Relaxed structures: F-43m ZnS(110) on Immm LiC(101)

3 cells of ZnS(110) on 4 of LiC(101), with [1-1-2] along [10-1]; the film is strained by +3.5% and −2.4% in the plane and +0.0% along its normal. The learned potential PET-MAD placed the film on the substrate, for up to three pairs of terminations. DFT then relaxed up to 6 Å on each side of the interface, with the rest of the substrate held and the rest of the film rigid, and the same atoms of each slab alone.

The interface (56 C, 56 Li, 30 S and 30 Zn atoms), relaxed in r2SCAN+rVV10:
172
Lattice="-5.1382 3.8507 0 -5.7716 -7.7014 0 0 0 51.84" pbc="T T F"
Li -9.308 -5.049 6.63
Li -5.296 -5.049 6.63
Li -6.422 -1.198 6.63
Li -2.41 -1.198 6.63
C -7.26 -5.802 7.152
C -9.137 -2.948 7.154
C -5.125 -2.948 7.154
C -8.386 -1.951 7.152
C -4.374 -1.951 7.152
C -6.251 0.903 7.154
C -2.239 0.903 7.154
C -5.5 1.899 7.152
Li -5.936 -7.573 7.866
Li -7.062 -3.723 7.866
Li -3.05 -3.722 7.866
Li -4.177 0.128 7.866
Li -8.906 -2.347 9.415
Li -4.894 -2.347 9.415
Li -6.02 1.503 9.415
Li -2.008 1.503 9.415
C -5.685 -6.984 10.14
C -7.561 -4.129 10.14
C -3.549 -4.129 10.14
C -6.811 -3.134 10.14
C -2.799 -3.134 10.14
C -4.676 -0.279 10.14
C -0.664 -0.279 10.14
C -3.925 0.717 10.14
Li -9.473 -4.925 10.849
Li -5.461 -4.925 10.849
Li -6.587 -1.074 10.849
Li -2.575 -1.074 10.849
Li -7.309 -3.543 12.39
Li -3.297 -3.543 12.39
Li -4.423 0.308 12.39
Li -0.411 0.308 12.39
C -5.961 -5.335 13.101
C -9.223 -4.333 13.101
C -5.211 -4.333 13.101
C -7.088 -1.484 13.101
C -3.076 -1.484 13.101
C -6.337 -0.482 13.101
C -2.325 -0.482 13.101
C -4.202 2.367 13.101
Li -9.002 -2.274 13.812
Li -4.99 -2.274 13.812
Li -6.116 1.577 13.812
Li -2.104 1.577 13.812
Li -5.71 -4.741 15.363
Li -6.836 -0.89 15.363
Li -2.824 -0.89 15.363
Li -3.95 2.96 15.363
C -7.624 -5.531 16.074
C -9.501 -2.682 16.074
C -5.489 -2.682 16.074
C -8.75 -1.68 16.074
C -4.738 -1.681 16.074
C -6.615 1.168 16.074
C -2.603 1.168 16.074
C -5.864 2.17 16.074
Li -7.403 -3.472 16.785
Li -3.391 -3.472 16.785
Li -4.517 0.378 16.785
Li -0.505 0.378 16.785
Li -9.249 -2.089 18.336
Li -5.237 -2.089 18.336
Li -6.363 1.762 18.336
Li -2.351 1.762 18.336
C -6.025 -6.729 19.047
C -7.902 -3.88 19.047
C -3.89 -3.88 19.047
C -7.151 -2.879 19.047
C -3.139 -2.879 19.047
C -5.016 -0.03 19.047
C -1.004 -0.03 19.047
C -4.265 0.972 19.047
Li -5.804 -4.671 19.758
Li -6.93 -0.82 19.758
Li -2.918 -0.82 19.758
Li -4.044 3.031 19.758
Li -7.648 -3.284 21.312
Li -3.635 -3.288 21.337
Li -4.791 0.559 21.32
Li -0.766 0.551 21.285
C -6.295 -5.089 21.955
C -9.579 -4.08 21.972
C -5.54 -4.094 21.996
C -2.692 -0.24 21.969
C -4.566 2.629 21.995
C -7.425 -1.241 22.09
C -3.457 -1.223 22.065
C -6.679 -0.238 22.095
Li -8.224 -5.846 22.641
Li -9.359 -2.039 22.692
Li -5.359 -2.077 22.816
Li -6.452 1.832 22.765
Li -5.95 -4.419 24.206
Li -3.055 -0.514 24.199
Li -9.95 -4.347 24.267
Li -7.302 -0.678 24.476
C -7.855 -5.301 24.809
C -9.511 -2.153 24.819
C -2.943 1.495 24.858
C -5.643 -2.269 25.045
C -1.857 -2.291 24.986
C -1.114 -1.281 24.99
Li -6.618 -6.854 25.777
Li -4.855 1.148 25.801
C -9.502 -2.434 26.035
Li -7.57 -3.611 26.184
Li -3.675 -2.714 26.162
C -5.77 -1.71 26.159
Zn -4.582 -5.821 27.991
S -6.87 -5.208 28.009
Zn -6.102 -0.825 27.951
S -3.177 -3.963 28.065
S -4.745 1.121 28.091
Zn -2.58 0.887 28.563
S -9.421 -3.33 29.88
Zn -3.551 -2.729 29.943
S -5.774 -2.071 29.914
Zn -5.042 2.479 29.946
Zn -7.165 -3.941 29.954
S -2.138 -0.806 29.989
Zn -4.604 -5.9 31.816
S -6.848 -5.274 31.837
Zn -6.105 -0.764 31.817
S -4.714 1.148 31.84
S -3.207 -4.004 31.855
Zn -2.478 0.541 31.88
Zn -7.179 -3.966 33.736
S -9.415 -3.35 33.736
Zn -3.543 -2.683 33.736
S -5.778 -2.066 33.736
S -2.142 -0.782 33.736
Zn -5.044 2.452 33.736
Zn -4.61 -5.891 35.634
S -6.846 -5.275 35.634
S -3.209 -3.991 35.634
Zn -6.112 -0.757 35.634
Zn -2.475 0.526 35.634
S -4.711 1.143 35.634
Zn -7.179 -3.966 37.532
S -9.415 -3.35 37.532
Zn -3.543 -2.683 37.532
S -5.778 -2.066 37.532
S -2.142 -0.782 37.532
Zn -5.044 2.452 37.532
Zn -4.61 -5.891 39.43
S -6.846 -5.275 39.43
S -3.209 -3.991 39.43
Zn -6.112 -0.757 39.43
Zn -2.475 0.526 39.43
S -4.711 1.143 39.43
Zn -7.178 -3.955 41.3
S -9.42 -3.334 41.345
Zn -3.541 -2.671 41.3
S -5.783 -2.051 41.345
S -2.146 -0.767 41.345
Zn -5.043 2.463 41.3
S -6.851 -5.276 43.206
S -3.214 -3.992 43.206
S -4.716 1.142 43.206
Zn -4.616 -5.895 43.298
Zn -6.118 -0.761 43.298
Zn -2.481 0.523 43.298
Zn -7.273 -3.592 44.679
Zn -3.636 -2.308 44.679
Zn -5.138 2.826 44.679
S -9.432 -3.264 45.233
S -5.795 -1.98 45.233
S -2.159 -0.697 45.233

The strained slab of F-43m ZnS(110) alone (30 S and 30 Zn atoms), relaxed in r2SCAN+rVV10:
60
Lattice="-5.1382 3.8507 0 -5.7716 -7.7014 0 0 0 30.72" pbc="T T F"
S -6.868 -5.187 6.709
S -3.23 -3.903 6.71
S -4.732 1.232 6.711
Zn -4.708 -5.513 7.262
Zn -6.209 -0.38 7.262
Zn -2.574 0.904 7.262
Zn -7.188 -3.968 8.645
Zn -3.551 -2.684 8.646
Zn -5.052 2.451 8.646
S -9.422 -3.346 8.739
S -5.785 -2.064 8.739
S -2.148 -0.78 8.739
Zn -4.612 -5.876 10.643
S -6.853 -5.256 10.6
S -3.216 -3.973 10.601
Zn -6.113 -0.742 10.643
Zn -2.476 0.542 10.643
S -4.718 1.162 10.6
Zn -7.182 -3.966 12.514
S -9.418 -3.349 12.514
Zn -3.545 -2.682 12.514
S -5.781 -2.065 12.514
S -2.144 -0.782 12.514
Zn -5.047 2.452 12.514
Zn -4.612 -5.891 14.412
S -6.848 -5.274 14.412
S -3.212 -3.991 14.412
Zn -6.114 -0.757 14.412
Zn -2.477 0.527 14.412
S -4.713 1.143 14.412
Zn -7.182 -3.966 16.31
S -9.418 -3.349 16.31
Zn -3.545 -2.682 16.31
S -5.781 -2.065 16.31
S -2.144 -0.782 16.31
Zn -5.047 2.452 16.31
Zn -4.612 -5.891 18.208
S -6.848 -5.274 18.208
S -3.212 -3.991 18.208
Zn -6.114 -0.757 18.208
Zn -2.477 0.527 18.208
S -4.713 1.143 18.208
Zn -7.18 -3.954 20.078
S -9.422 -3.334 20.124
Zn -3.544 -2.671 20.078
S -5.785 -2.05 20.124
S -2.149 -0.767 20.124
Zn -5.045 2.463 20.078
S -6.853 -5.275 21.985
S -3.216 -3.991 21.985
S -4.718 1.143 21.985
Zn -4.619 -5.895 22.076
Zn -6.12 -0.76 22.076
Zn -2.484 0.523 22.076
Zn -7.275 -3.591 23.458
Zn -3.639 -2.308 23.458
Zn -5.14 2.826 23.458
S -9.434 -3.263 24.011
S -5.798 -1.979 24.011
S -2.161 -0.696 24.011
